Relaxed structures from a DFT study of CH4 adsorbed on GaN(0001), with OH on three in four of the top Ga atoms and H2O on the rest

They can include metastable forms and reference structures, such as a clean host or a free molecule. Learned potentials proposed many of the starting structures, and made any amorphous part.

A slab (CGa48H28N48O12), relaxed in r2SCAN+rVV10 with the first 57 atoms held:
137
Lattice="11.0056 0 0 -5.5028 9.5311 0 0 0 29" pbc="T T F"
H 1.828 0.011 5
H -0.904 1.588 5.001
H 1.827 3.166 5.001
H 7.331 3.188 5
H 4.599 4.765 5.001
H 7.33 6.343 5
H 1.828 6.365 5.001
H -0.904 7.942 5.001
H 1.827 9.52 5.001
N 7.339 0.003 6.021
N 4.586 1.588 5.954
N 10.085 1.588 6.021
N 1.836 3.18 6.021
N 7.339 3.174 6.02
N -0.917 4.766 5.954
N 4.582 4.765 6.021
N -3.667 6.357 6.02
N 1.836 6.351 6.021
N -0.921 7.942 6.021
N 4.586 7.942 5.954
N -3.667 9.528 6.02
Ga 3.708 0.068 6.604
Ga 0.917 1.588 6.64
Ga 6.341 1.589 6.604
Ga 3.708 3.109 6.604
Ga -1.795 3.245 6.604
Ga 0.839 4.766 6.604
Ga 6.42 4.765 6.64
Ga -1.795 6.286 6.604
Ga 3.708 6.422 6.604
Ga 0.917 7.942 6.64
Ga 6.342 7.943 6.604
Ga 3.708 9.463 6.603
N 3.668 0 8.56
N 9.171 0 8.56
N 0.917 1.589 8.56
N 6.42 1.589 8.56
N -1.834 3.177 8.56
N 3.668 3.177 8.56
N 0.917 4.766 8.56
N 6.42 4.766 8.56
N -1.834 6.354 8.56
N 3.668 6.354 8.56
N -4.586 7.943 8.56
N 0.917 7.943 8.56
Ga 1.834 0 9.198
Ga 7.337 0 9.198
Ga -0.917 1.589 9.198
Ga 4.586 1.589 9.198
Ga 1.834 3.177 9.198
Ga 7.337 3.177 9.198
Ga -0.917 4.766 9.198
Ga 4.586 4.766 9.198
Ga -3.668 6.354 9.198
Ga 1.834 6.354 9.198
Ga -0.917 7.943 9.198
Ga 4.586 7.943 9.198
N -0.912 1.601 11.132
N 1.836 3.173 11.143
N 7.336 3.163 11.145
N -0.916 4.775 11.141
N 4.586 4.769 11.142
N 7.338 6.341 11.133
N 1.829 6.356 11.141
N -0.913 7.941 11.144
N 4.585 7.955 11.136
N -3.666 9.525 11.13
N 4.59 1.591 11.155
N 1.823 9.529 11.151
Ga 9.167 0.021 11.772
Ga 0.919 1.575 11.778
Ga 6.418 1.583 11.828
Ga -1.83 3.19 11.79
Ga 3.671 3.178 11.786
Ga 0.913 4.764 11.787
Ga 6.427 4.753 11.783
Ga -1.838 6.358 11.802
Ga 3.665 6.368 11.765
Ga -4.579 7.932 11.767
Ga 0.914 7.938 11.816
Ga -1.835 9.528 11.791
N 9.178 0.04 13.707
N 0.931 1.566 13.71
N -1.827 3.202 13.724
N 6.42 4.734 13.716
N 0.921 4.755 13.733
N -1.853 6.36 13.745
N 3.676 6.388 13.71
N 6.423 7.92 13.699
N -1.843 9.528 13.723
N 6.413 1.573 13.805
N 3.669 3.198 13.753
N 0.917 7.922 13.768
Ga 1.823 3.163 14.305
Ga 4.597 4.792 14.285
Ga 4.598 7.981 14.266
Ga -0.9 1.623 14.362
Ga 4.558 1.579 14.397
Ga 7.36 3.168 14.401
Ga -0.917 4.781 14.401
Ga 1.848 6.336 14.389
Ga 7.319 6.338 14.381
Ga -0.935 7.945 14.399
Ga -3.669 9.507 14.372
Ga 1.856 9.506 14.405
O 4.2 1.652 16.208
O -0.632 1.796 16.172
O 1.868 2.862 16.224
O 7.661 3.333 16.211
O -0.7 5.08 16.199
O 4.592 5.069 16.202
O 2.183 6.099 16.188
O 6.972 6.23 16.198
O -1.008 8.17 16.217
O 4.671 8.228 16.187
O -3.963 9.364 16.192
O 2.236 9.363 16.204
H 2.691 2.296 16.409
H 3.715 5.527 16.419
H 5.4 5.644 16.398
H 3.851 8.748 16.43
H 5.532 8.739 16.383
H 1.031 2.373 16.461
H 7.396 5.415 16.518
H 4.275 0.762 16.588
H 9.564 2.126 16.587
H 1.439 5.642 16.606
H -0.955 7.303 16.644
H -3.324 8.741 16.569
H -1.259 4.497 16.725
H 1.559 8.856 16.669
H 7.005 2.89 16.763
H 7.08 1.302 18.353
H 5.594 2.286 18.375
C 6.447 1.947 18.962
H 7.023 2.804 19.31
H 6.085 1.386 19.822

A slab (CGa48H28N48O12), relaxed in r2SCAN+rVV10 with the first 57 atoms held:
137
Lattice="11.0056 0 0 -5.5028 9.5311 0 0 0 29" pbc="T T F"
H 1.828 0.011 5
H -0.904 1.588 5.001
H 1.827 3.166 5.001
H 7.331 3.188 5
H 4.599 4.765 5.001
H 7.33 6.343 5
H 1.828 6.365 5.001
H -0.904 7.942 5.001
H 1.827 9.52 5.001
N 7.339 0.003 6.021
N 4.586 1.588 5.954
N 10.085 1.588 6.021
N 1.836 3.18 6.021
N 7.339 3.174 6.02
N -0.917 4.766 5.954
N 4.582 4.765 6.021
N -3.667 6.357 6.02
N 1.836 6.351 6.021
N -0.921 7.942 6.021
N 4.586 7.942 5.954
N -3.667 9.528 6.02
Ga 3.708 0.068 6.604
Ga 0.917 1.588 6.64
Ga 6.341 1.589 6.604
Ga 3.708 3.109 6.604
Ga -1.795 3.245 6.604
Ga 0.839 4.766 6.604
Ga 6.42 4.765 6.64
Ga -1.795 6.286 6.604
Ga 3.708 6.422 6.604
Ga 0.917 7.942 6.64
Ga 6.342 7.943 6.604
Ga 3.708 9.463 6.603
N 3.668 0 8.56
N 9.171 0 8.56
N 0.917 1.589 8.56
N 6.42 1.589 8.56
N -1.834 3.177 8.56
N 3.668 3.177 8.56
N 0.917 4.766 8.56
N 6.42 4.766 8.56
N -1.834 6.354 8.56
N 3.668 6.354 8.56
N -4.586 7.943 8.56
N 0.917 7.943 8.56
Ga 1.834 0 9.198
Ga 7.337 0 9.198
Ga -0.917 1.589 9.198
Ga 4.586 1.589 9.198
Ga 1.834 3.177 9.198
Ga 7.337 3.177 9.198
Ga -0.917 4.766 9.198
Ga 4.586 4.766 9.198
Ga -3.668 6.354 9.198
Ga 1.834 6.354 9.198
Ga -0.917 7.943 9.198
Ga 4.586 7.943 9.198
N -0.912 1.601 11.132
N 1.836 3.172 11.143
N 7.336 3.163 11.144
N -0.917 4.775 11.141
N 4.586 4.769 11.142
N 7.338 6.34 11.133
N 1.828 6.357 11.141
N -0.913 7.941 11.145
N 4.585 7.955 11.135
N -3.666 9.525 11.13
N 4.59 1.591 11.154
N 1.823 9.528 11.15
Ga 9.167 0.021 11.772
Ga 0.919 1.575 11.778
Ga 6.418 1.583 11.826
Ga -1.831 3.19 11.79
Ga 3.67 3.178 11.785
Ga 0.913 4.764 11.786
Ga 6.427 4.753 11.782
Ga -1.838 6.357 11.803
Ga 3.664 6.369 11.764
Ga -4.579 7.931 11.767
Ga 0.914 7.938 11.817
Ga -1.835 9.528 11.79
N 9.178 0.04 13.706
N 0.931 1.565 13.709
N -1.827 3.201 13.724
N 6.419 4.734 13.716
N 0.92 4.754 13.733
N -1.854 6.359 13.746
N 3.675 6.388 13.709
N 6.423 7.919 13.7
N -1.843 9.528 13.723
N 6.413 1.572 13.803
N 3.669 3.197 13.752
N 0.916 7.922 13.769
Ga 1.822 3.163 14.303
Ga 4.596 4.792 14.282
Ga 4.598 7.981 14.266
Ga -0.9 1.622 14.362
Ga 4.559 1.579 14.395
Ga 7.359 3.167 14.399
Ga -0.917 4.78 14.402
Ga 1.847 6.336 14.388
Ga 7.318 6.338 14.383
Ga -0.936 7.944 14.399
Ga -3.669 9.507 14.371
Ga 1.856 9.506 14.407
O 4.209 1.651 16.209
O -0.628 1.796 16.171
O 1.875 2.861 16.223
O 7.661 3.328 16.209
O -0.697 5.079 16.199
O 4.58 5.066 16.199
O 2.183 6.095 16.187
O 6.97 6.224 16.2
O -1.016 8.172 16.216
O 4.669 8.231 16.187
O -3.958 9.363 16.192
O 2.244 9.378 16.204
H 2.7 2.296 16.406
H 3.699 5.523 16.412
H 5.385 5.639 16.402
H 5.529 8.74 16.384
H 3.849 8.754 16.428
H 1.041 2.371 16.463
H 7.393 5.406 16.513
H 4.277 0.76 16.585
H 9.565 2.113 16.59
H 1.437 5.638 16.604
H -0.96 7.306 16.645
H -3.317 8.741 16.567
H -1.252 4.496 16.727
H 1.563 8.893 16.687
H 6.981 2.924 16.761
H 5.245 2.965 18.184
H 6.326 4.191 18.895
H 6.728 2.464 19.043
C 5.916 3.189 19.013
H 5.361 3.136 19.947

A slab (CGa48H28N48O12), relaxed in r2SCAN+rVV10 with the first 57 atoms held:
137
Lattice="11.0056 0 0 -5.5028 9.5311 0 0 0 29" pbc="T T F"
H 1.828 0.011 5
H -0.904 1.588 5.001
H 1.827 3.166 5.001
H 7.331 3.188 5
H 4.599 4.765 5.001
H 7.33 6.343 5
H 1.828 6.365 5.001
H -0.904 7.942 5.001
H 1.827 9.52 5.001
N 7.339 0.003 6.021
N 4.586 1.588 5.954
N 10.085 1.588 6.021
N 1.836 3.18 6.021
N 7.339 3.174 6.02
N -0.917 4.766 5.954
N 4.582 4.765 6.021
N -3.667 6.357 6.02
N 1.836 6.351 6.021
N -0.921 7.942 6.021
N 4.586 7.942 5.954
N -3.667 9.528 6.02
Ga 3.708 0.068 6.604
Ga 0.917 1.588 6.64
Ga 6.341 1.589 6.604
Ga 3.708 3.109 6.604
Ga -1.795 3.245 6.604
Ga 0.839 4.766 6.604
Ga 6.42 4.765 6.64
Ga -1.795 6.286 6.604
Ga 3.708 6.422 6.604
Ga 0.917 7.942 6.64
Ga 6.342 7.943 6.604
Ga 3.708 9.463 6.603
N 3.668 0 8.56
N 9.171 0 8.56
N 0.917 1.589 8.56
N 6.42 1.589 8.56
N -1.834 3.177 8.56
N 3.668 3.177 8.56
N 0.917 4.766 8.56
N 6.42 4.766 8.56
N -1.834 6.354 8.56
N 3.668 6.354 8.56
N -4.586 7.943 8.56
N 0.917 7.943 8.56
Ga 1.834 0 9.198
Ga 7.337 0 9.198
Ga -0.917 1.589 9.198
Ga 4.586 1.589 9.198
Ga 1.834 3.177 9.198
Ga 7.337 3.177 9.198
Ga -0.917 4.766 9.198
Ga 4.586 4.766 9.198
Ga -3.668 6.354 9.198
Ga 1.834 6.354 9.198
Ga -0.917 7.943 9.198
Ga 4.586 7.943 9.198
N -0.913 1.602 11.133
N 1.836 3.172 11.143
N 7.336 3.163 11.143
N -0.916 4.774 11.141
N 4.586 4.77 11.142
N 7.339 6.341 11.133
N 1.828 6.356 11.143
N -0.912 7.942 11.145
N 4.585 7.955 11.136
N -3.668 9.526 11.131
N 1.824 9.527 11.15
N 4.589 1.591 11.153
Ga 9.168 0.021 11.771
Ga 0.917 1.577 11.78
Ga 6.418 1.582 11.823
Ga -1.833 3.191 11.792
Ga 3.671 3.178 11.785
Ga 0.913 4.764 11.788
Ga 6.428 4.753 11.782
Ga -1.836 6.357 11.802
Ga 3.664 6.368 11.765
Ga -4.579 7.931 11.768
Ga 0.914 7.938 11.819
Ga -1.836 9.529 11.79
N 3.657 0 13.723
N 9.18 0.04 13.705
N 0.928 1.568 13.713
N -1.832 3.204 13.727
N 6.421 4.736 13.715
N 0.921 4.752 13.735
N -1.85 6.359 13.745
N 3.676 6.388 13.71
N 6.425 7.918 13.701
N 6.412 1.568 13.794
N 3.672 3.198 13.752
N 0.916 7.922 13.773
Ga 1.826 3.162 14.304
Ga 4.599 4.793 14.283
Ga 4.598 7.981 14.266
Ga -0.904 1.625 14.365
Ga 4.563 1.578 14.39
Ga 7.354 3.164 14.402
Ga -0.919 4.78 14.403
Ga 1.849 6.335 14.39
Ga 7.323 6.337 14.382
Ga -0.938 7.947 14.398
Ga -3.672 9.508 14.372
Ga 1.858 9.508 14.404
O 4.237 1.654 16.211
O -0.648 1.832 16.172
O 1.915 2.852 16.225
O 7.593 3.267 16.22
O -0.738 5.107 16.201
O 4.619 5.066 16.199
O 2.192 6.093 16.186
O 6.974 6.238 16.2
O -1.048 8.172 16.214
O 4.664 8.235 16.187
O -3.962 9.38 16.194
O 2.269 9.393 16.197
H 2.759 2.304 16.397
H 3.753 5.527 16.429
H 5.442 5.631 16.389
H 5.52 8.746 16.386
H 3.837 8.758 16.418
H 1.105 2.342 16.485
H 7.455 5.47 16.55
H 4.28 0.758 16.58
H 9.514 2.057 16.592
H 1.435 5.658 16.605
H -0.984 7.308 16.648
H -3.325 8.752 16.567
H 6.884 2.836 16.711
H -1.056 4.37 16.733
H 1.598 8.936 16.717
H 1.758 7.458 18.467
H 0.295 8.47 18.557
C 1.199 8.163 19.081
H 1.817 9.036 19.287
H 0.923 7.686 20.02

A slab (CGa48H28N48O12), relaxed in r2SCAN+rVV10 with the first 57 atoms held:
137
Lattice="11.0056 0 0 -5.5028 9.5311 0 0 0 29" pbc="T T F"
H 1.828 0.011 5
H -0.904 1.588 5.001
H 1.827 3.166 5.001
H 7.331 3.188 5
H 4.599 4.765 5.001
H 7.33 6.343 5
H 1.828 6.365 5.001
H -0.904 7.942 5.001
H 1.827 9.52 5.001
N 7.339 0.003 6.021
N 4.586 1.588 5.954
N 10.085 1.588 6.021
N 1.836 3.18 6.021
N 7.339 3.174 6.02
N -0.917 4.766 5.954
N 4.582 4.765 6.021
N -3.667 6.357 6.02
N 1.836 6.351 6.021
N -0.921 7.942 6.021
N 4.586 7.942 5.954
N -3.667 9.528 6.02
Ga 3.708 0.068 6.604
Ga 0.917 1.588 6.64
Ga 6.341 1.589 6.604
Ga 3.708 3.109 6.604
Ga -1.795 3.245 6.604
Ga 0.839 4.766 6.604
Ga 6.42 4.765 6.64
Ga -1.795 6.286 6.604
Ga 3.708 6.422 6.604
Ga 0.917 7.942 6.64
Ga 6.342 7.943 6.604
Ga 3.708 9.463 6.603
N 3.668 0 8.56
N 9.171 0 8.56
N 0.917 1.589 8.56
N 6.42 1.589 8.56
N -1.834 3.177 8.56
N 3.668 3.177 8.56
N 0.917 4.766 8.56
N 6.42 4.766 8.56
N -1.834 6.354 8.56
N 3.668 6.354 8.56
N -4.586 7.943 8.56
N 0.917 7.943 8.56
Ga 1.834 0 9.198
Ga 7.337 0 9.198
Ga -0.917 1.589 9.198
Ga 4.586 1.589 9.198
Ga 1.834 3.177 9.198
Ga 7.337 3.177 9.198
Ga -0.917 4.766 9.198
Ga 4.586 4.766 9.198
Ga -3.668 6.354 9.198
Ga 1.834 6.354 9.198
Ga -0.917 7.943 9.198
Ga 4.586 7.943 9.198
N -0.913 1.602 11.133
N 1.836 3.172 11.144
N 7.335 3.163 11.143
N -0.916 4.775 11.142
N 4.587 4.769 11.142
N 7.34 6.341 11.134
N 1.828 6.356 11.142
N -0.913 7.942 11.145
N 4.585 7.955 11.136
N -3.667 9.526 11.132
N 1.824 9.527 11.149
N 4.588 1.59 11.153
Ga 9.168 0.022 11.772
Ga 0.918 1.576 11.78
Ga 6.418 1.581 11.822
Ga -1.833 3.191 11.791
Ga 3.672 3.178 11.785
Ga 0.913 4.763 11.789
Ga 6.428 4.753 11.783
Ga -1.836 6.358 11.803
Ga 3.664 6.368 11.764
Ga -4.579 7.932 11.768
Ga 0.914 7.938 11.816
Ga -1.836 9.528 11.792
N 9.179 0.042 13.707
N 0.929 1.568 13.714
N -1.834 3.205 13.725
N 6.422 4.736 13.716
N 0.921 4.752 13.737
N -1.85 6.361 13.746
N 3.675 6.386 13.709
N 6.424 7.918 13.702
N -1.847 9.53 13.726
N 6.412 1.566 13.792
N 3.673 3.197 13.752
N 0.917 7.921 13.768
Ga 1.827 3.161 14.305
Ga 4.599 4.793 14.283
Ga 4.597 7.98 14.263
Ga -0.904 1.628 14.363
Ga 4.563 1.577 14.39
Ga 7.352 3.162 14.402
Ga -0.922 4.78 14.403
Ga 1.848 6.335 14.39
Ga 7.323 6.336 14.382
Ga -0.935 7.947 14.399
Ga -3.673 9.508 14.375
Ga 1.856 9.506 14.404
O 4.238 1.658 16.21
O -0.645 1.848 16.167
O 1.924 2.853 16.225
O 7.584 3.247 16.22
O -0.76 5.107 16.202
O 4.62 5.07 16.199
O 2.197 6.111 16.186
O 6.979 6.245 16.201
O -1.01 8.171 16.217
O 4.657 8.222 16.184
O -3.967 9.383 16.198
O 2.238 9.364 16.203
H 2.772 2.307 16.395
H 3.757 5.538 16.429
H 5.445 5.63 16.391
H 3.829 8.73 16.431
H 5.507 8.738 16.392
H 1.118 2.34 16.486
H 4.287 0.764 16.585
H 9.518 2.049 16.599
H 7.476 5.492 16.559
H 1.445 5.68 16.617
H -0.977 7.305 16.65
H -3.338 8.751 16.575
H 6.869 2.818 16.704
H -1.014 4.34 16.727
H 1.56 8.865 16.674
H -0.262 0.488 18.571
H 8.979 0.334 18.686
C 9.926 0.07 19.155
H 4.519 8.518 19.193
H 9.955 0.471 20.166
